Relaxed structures: Fm-3m AgCl(100) on Fm-3m AgBr(100)

5 cells of AgCl(100) on 5 of AgBr(100), with [03-1] along [01-3]; the film is strained by +4.3% and +4.3% in the plane and −3.8% along its normal. The learned potential PET-MAD placed the film on the substrate, for up to three pairs of terminations. DFT then relaxed up to 6 Å on each side of the interface, with the rest of the substrate held and the rest of the film rigid, and the same atoms of each slab alone.

The interface (80 Ag, 40 Br and 40 Cl atoms), relaxed in r2SCAN+rVV10:
160
Lattice="4.0586 8.1172 0 -8.1172 4.0586 0 0 0 56" pbc="T T F"
Br -0.004 0.018 7.151
Br -4.062 4.076 7.151
Br -0.004 4.076 7.151
Br -4.062 8.135 7.151
Br -0.004 8.135 7.151
Ag -2.031 2.046 7.449
Ag -6.089 6.104 7.449
Ag -2.031 6.104 7.449
Ag 2.028 6.104 7.449
Ag -2.031 10.163 7.449
Ag -8.111 4.068 10.009
Ag -4.052 4.068 10.009
Ag 0.006 4.068 10.009
Ag -4.052 8.127 10.009
Ag 0.006 8.127 10.009
Br -2.023 2.041 10.224
Br -6.082 6.1 10.224
Br -2.023 6.1 10.224
Br 2.035 6.1 10.224
Br -2.023 10.158 10.224
Br 0 0 13.041
Ag -2.029 2.029 13.041
Br -4.059 4.059 13.041
Br 0 4.059 13.041
Ag -6.088 6.088 13.041
Ag -2.029 6.088 13.041
Ag 2.029 6.088 13.041
Br -4.059 8.117 13.041
Br 0 8.117 13.041
Ag -2.029 10.146 13.041
Ag 0 0 15.911
Br -2.029 2.029 15.911
Ag -4.059 4.059 15.911
Ag 0 4.059 15.911
Br -6.088 6.088 15.911
Br -2.029 6.088 15.911
Br 2.029 6.088 15.911
Ag -4.059 8.117 15.911
Ag 0 8.117 15.911
Br -2.029 10.146 15.911
Br 0 0 18.781
Ag -2.029 2.029 18.781
Br -4.059 4.059 18.781
Br 0 4.059 18.781
Ag -6.088 6.088 18.781
Ag -2.029 6.088 18.781
Ag 2.029 6.088 18.781
Br -4.059 8.117 18.781
Br 0 8.117 18.781
Ag -2.029 10.146 18.781
Ag 0 0 21.651
Br -2.029 2.029 21.651
Ag -4.059 4.059 21.651
Ag 0 4.059 21.651
Br -6.088 6.088 21.651
Br -2.029 6.088 21.651
Br 2.029 6.088 21.651
Ag -4.059 8.117 21.651
Ag 0 8.117 21.651
Br -2.029 10.146 21.651
Ag -2.058 2.03 24.414
Br -4.109 4.111 24.547
Br 0.027 4.084 24.545
Ag -6.148 6.08 24.518
Ag -2.047 6.054 24.521
Ag 1.995 6.121 24.522
Br -4.082 8.118 24.547
Br -0.076 8.091 24.546
Ag -2.022 10.155 24.517
Br -4.059 12.126 24.546
Br -2.06 2.03 27.135
Ag -4.089 8.123 27.324
Br -2.087 6.017 27.399
Br -6.178 6.128 27.393
Br 2.028 6.164 27.399
Br -1.995 10.117 27.392
Ag -0.034 0.052 27.567
Ag -4.086 4.017 27.573
Ag -0.072 4.051 27.573
Ag 0.008 8.124 27.572
Ag 0.683 1.601 30.056
Ag -4.877 2.518 30.066
Ag -1.601 4.817 30.063
Ag 1.533 7.381 30.056
Cl 1.115 4.324 30.193
Cl -4.344 5.224 30.196
Cl -1.192 7.887 30.191
Ag -4.078 8.089 30.182
Cl -3.833 11.076 30.186
Cl -2.091 2.051 30.416
Ag 1.133 4.452 32.826
Cl -1.665 4.981 32.8
Ag -4.493 5.264 32.825
Cl -7.273 5.699 32.801
Cl 1.565 7.24 32.793
Ag -1.239 7.752 32.823
Cl -4.11 8.152 32.791
Cl -0.951 10.584 32.802
Ag -3.731 11.003 32.821
Ag -2.089 2.027 32.926
Ag 0.757 1.67 35.456
Cl -2.084 2.076 35.456
Ag -4.925 2.482 35.456
Cl 1.163 4.511 35.456
Ag -1.678 4.917 35.456
Cl -4.519 5.323 35.456
Ag 1.568 7.352 35.456
Cl -1.273 7.758 35.456
Ag -4.114 8.164 35.456
Cl -3.708 11.005 35.456
Cl 0.757 1.67 38.102
Ag -2.084 2.076 38.102
Cl -4.925 2.482 38.102
Ag 1.163 4.511 38.102
Cl -1.678 4.917 38.102
Ag -4.519 5.323 38.102
Cl 1.568 7.352 38.102
Ag -1.273 7.758 38.102
Cl -4.114 8.164 38.102
Ag -3.708 11.005 38.102
Ag 0.757 1.67 40.749
Cl -2.084 2.076 40.749
Ag -4.925 2.482 40.749
Cl 1.163 4.511 40.749
Ag -1.678 4.917 40.749
Cl -4.519 5.323 40.749
Ag 1.568 7.352 40.749
Cl -1.273 7.758 40.749
Ag -4.114 8.164 40.749
Cl -3.708 11.005 40.749
Cl 0.757 1.67 43.395
Ag -2.084 2.076 43.395
Cl -4.925 2.482 43.395
Ag 1.163 4.511 43.395
Cl -1.678 4.917 43.395
Ag -4.519 5.323 43.395
Cl 1.568 7.352 43.395
Ag -1.273 7.758 43.395
Cl -4.114 8.164 43.395
Ag -3.708 11.005 43.395
Cl -2.078 2.081 46.007
Cl 1.169 4.516 46.007
Cl -4.513 5.328 46.007
Cl -1.266 7.763 46.007
Cl -3.701 11.009 46.007
Ag 0.768 1.676 46.122
Ag -4.914 2.488 46.122
Ag -1.667 4.923 46.122
Ag 1.579 7.358 46.122
Ag -4.103 8.17 46.122
Ag -2.061 2.093 48.629
Ag 1.186 4.528 48.629
Ag -4.496 5.34 48.629
Ag -1.249 7.775 48.629
Ag -3.684 11.022 48.629
Cl 0.773 1.686 48.814
Cl -4.909 2.498 48.814
Cl -1.662 4.933 48.814
Cl 1.585 7.368 48.814
Cl -4.097 8.18 48.814

The strained slab of Fm-3m AgCl(100) alone (40 Ag and 40 Cl atoms), relaxed in r2SCAN+rVV10:
80
Lattice="4.0586 8.1172 0 -8.1172 4.0586 0 0 0 32" pbc="T T F"
Cl -0.714 8.402 6.534
Cl 1.104 5.221 6.705
Cl -4.005 5.607 6.721
Cl -3.484 10.871 6.741
Cl -1.994 2.28 6.772
Ag -4.734 3.039 6.92
Ag -1.436 5.853 6.933
Ag 2.181 7.778 6.899
Ag -3.271 8.25 7.035
Ag 0.293 3.062 7.646
Ag -1.271 7.844 9.281
Ag -2.153 2.287 9.436
Ag -4.475 5.275 9.359
Ag -3.78 11.002 9.383
Ag 1.319 4.926 9.483
Cl -1.609 5.046 9.512
Cl -7.194 5.552 9.47
Cl 1.52 7.612 9.518
Cl -4.207 8.167 9.483
Cl -0.913 10.573 9.519
Ag 0.745 1.708 12.101
Cl -2.096 2.114 12.101
Ag -4.937 2.52 12.101
Cl 1.151 4.549 12.101
Ag -1.69 4.955 12.101
Cl -4.531 5.361 12.101
Ag 1.557 7.39 12.101
Cl -1.284 7.796 12.101
Ag -4.125 8.202 12.101
Cl -3.72 11.043 12.101
Cl 0.745 1.708 14.748
Ag -2.096 2.114 14.748
Cl -4.937 2.52 14.748
Ag 1.151 4.549 14.748
Cl -1.69 4.955 14.748
Ag -4.531 5.361 14.748
Cl 1.557 7.39 14.748
Ag -1.284 7.796 14.748
Cl -4.125 8.202 14.748
Ag -3.72 11.043 14.748
Ag 0.745 1.708 17.394
Cl -2.096 2.114 17.394
Ag -4.937 2.52 17.394
Cl 1.151 4.549 17.394
Ag -1.69 4.955 17.394
Cl -4.531 5.361 17.394
Ag 1.557 7.39 17.394
Cl -1.284 7.796 17.394
Ag -4.125 8.202 17.394
Cl -3.72 11.043 17.394
Cl 0.745 1.708 20.041
Ag -2.096 2.114 20.041
Cl -4.937 2.52 20.041
Ag 1.151 4.549 20.041
Cl -1.69 4.955 20.041
Ag -4.531 5.361 20.041
Cl 1.557 7.39 20.041
Ag -1.284 7.796 20.041
Cl -4.125 8.202 20.041
Ag -3.72 11.043 20.041
Cl -2.089 2.118 22.653
Cl 1.158 4.553 22.653
Cl -4.524 5.365 22.653
Cl -1.278 7.8 22.653
Cl -3.713 11.047 22.653
Ag 0.756 1.714 22.767
Ag -4.926 2.525 22.767
Ag -1.679 4.96 22.767
Ag 1.568 7.396 22.767
Ag -4.114 8.207 22.767
Ag -2.073 2.131 25.274
Ag 1.174 4.566 25.274
Ag -4.508 5.377 25.274
Ag -1.261 7.812 25.274
Ag -3.696 11.059 25.274
Cl 0.761 1.724 25.459
Cl -4.921 2.535 25.459
Cl -1.674 4.971 25.459
Cl 1.573 7.406 25.459
Cl -4.109 8.217 25.459
